Relaxed structures: I-42d AgInSe2(110) on F-43m ZnTe(110)

1 cell of AgInSe2(110) on 2 of ZnTe(110), with [1-11] along [1-1-2]; the film is strained by +3.3% and −0.7% in the plane and −1.7% along its normal. The learned potential PET-MAD placed the film on the substrate, for up to three pairs of terminations. DFT then relaxed up to 6 Å on each side of the interface, with the rest of the substrate held and the rest of the film rigid, and the same atoms of each slab alone.

The interface (11 Ag, 11 In, 22 Se, 18 Te and 18 Zn atoms), relaxed in r2SCAN+rVV10:
80
Lattice="4.303 6.0853 0 -4.303 6.0853 0 0 0 56" pbc="T T F"
Te -2.155 4.4 7.385
Te 2.148 4.4 7.385
Zn -0.005 5.62 8.113
Zn -0.005 11.705 8.113
Zn -2.153 3.059 9.646
Zn 2.15 3.059 9.646
Te -0.003 1.528 9.751
Te -0.003 7.613 9.751
Te -2.151 4.547 11.854
Te 2.152 4.547 11.854
Zn 0.001 6.075 11.898
Zn 0.001 12.16 11.898
Te 0 1.521 14.02
Zn -2.151 3.043 14.02
Zn 2.151 3.043 14.02
Te 0 7.607 14.02
Zn 0 0 16.172
Te -2.151 4.564 16.172
Te 2.151 4.564 16.172
Zn 0 6.085 16.172
Te 0 1.521 18.323
Zn -2.151 3.043 18.323
Zn 2.151 3.043 18.323
Te 0 7.607 18.323
Zn 0.008 0.015 20.488
Te -2.148 4.572 20.451
Te 2.154 4.572 20.467
Zn -0.002 6.093 20.473
Zn -2.149 3.079 22.603
Te 0.018 7.614 22.617
Zn -2.141 9.112 22.587
Te -0.005 1.526 22.655
Te 2.143 4.609 24.723
Te -2.133 4.523 24.753
Zn -4.214 6.06 24.791
Zn -0.092 6.119 24.777
Se 0.026 7.377 26.838
Se 0.05 1.338 26.878
In -2.032 8.897 26.889
Ag 2.139 8.927 26.904
Se 2.178 4.345 28.993
Ag 0.022 5.897 28.984
In 0.015 11.914 28.988
Se -2.136 4.369 29.062
Se -0.003 1.305 31.076
Ag -2.129 8.895 31.145
In 2.177 8.913 31.146
Se 0.055 7.404 31.156
Se -2.09 4.373 33.238
Se 2.169 4.368 33.274
In 0.041 5.879 33.259
Ag 0.037 11.962 33.264
Se 0.064 1.331 35.41
Se 0.019 7.411 35.371
In -2.108 8.924 35.388
Ag 2.19 8.915 35.382
Se -2.134 4.368 37.534
Se 2.213 4.373 37.498
Ag 0.036 5.877 37.523
In 0.041 11.964 37.518
Se 0.019 1.325 39.631
Ag -2.113 8.915 39.642
In 2.195 8.924 39.647
Se 0.064 7.416 39.669
Se -2.09 4.373 41.757
Se 2.169 4.368 41.793
In 0.041 5.879 41.778
Ag 0.037 11.962 41.782
Se 0.082 1.307 43.92
Se 0.014 7.437 43.894
In -2.133 8.946 43.911
Ag 2.214 8.917 43.918
Se -1.942 4.448 46.029
Se 2.179 4.488 45.953
In 0.137 11.884 46.011
Ag 0.115 6.292 46.287
In 2.127 8.424 47.494
Ag -1.875 8.479 47.475
Se 0.078 1.246 48.094
Se 0.15 7.418 48.63

The strained slab of I-42d AgInSe2(110) alone (11 Ag, 11 In and 22 Se atoms), relaxed in r2SCAN+rVV10:
44
Lattice="4.303 6.0853 0 -4.303 6.0853 0 0 0 35.84" pbc="T T F"
Se -0.06 7.441 6.806
Se 0.012 1.275 7.349
In -2.038 8.467 7.925
Ag 1.967 8.486 7.959
Ag -0.016 6.328 9.139
Se 2.043 4.48 9.402
In -0.028 11.913 9.425
Se -2.085 4.492 9.483
Se 0.015 1.321 11.52
Se 0.084 7.45 11.547
Ag -2.121 8.94 11.498
In 2.228 8.961 11.528
Se -2.085 4.39 13.639
Se 2.174 4.385 13.675
In 0.046 5.896 13.66
Ag 0.041 11.98 13.664
Se 0.069 1.348 15.81
Se 0.024 7.428 15.772
In -2.103 8.941 15.789
Ag 2.195 8.932 15.783
Se -2.129 4.385 17.934
Se 2.218 4.39 17.898
Ag 0.041 5.894 17.924
In 0.046 11.982 17.919
Se 0.024 1.343 20.031
Ag -2.108 8.932 20.042
In 2.2 8.941 20.048
Se 0.069 7.433 20.07
Se -2.085 4.39 22.158
Se 2.174 4.385 22.194
In 0.046 5.896 22.178
Ag 0.041 11.98 22.183
Se 0.087 1.324 24.321
Se 0.019 7.454 24.294
Ag 2.219 8.934 24.319
In -2.128 8.963 24.312
Se -1.937 4.466 26.43
Se 2.184 4.505 26.353
In 0.142 11.902 26.412
Ag 0.119 6.31 26.687
In 2.132 8.441 27.895
Ag -1.871 8.496 27.876
Se 0.083 1.263 28.494
Se 0.155 7.436 29.031
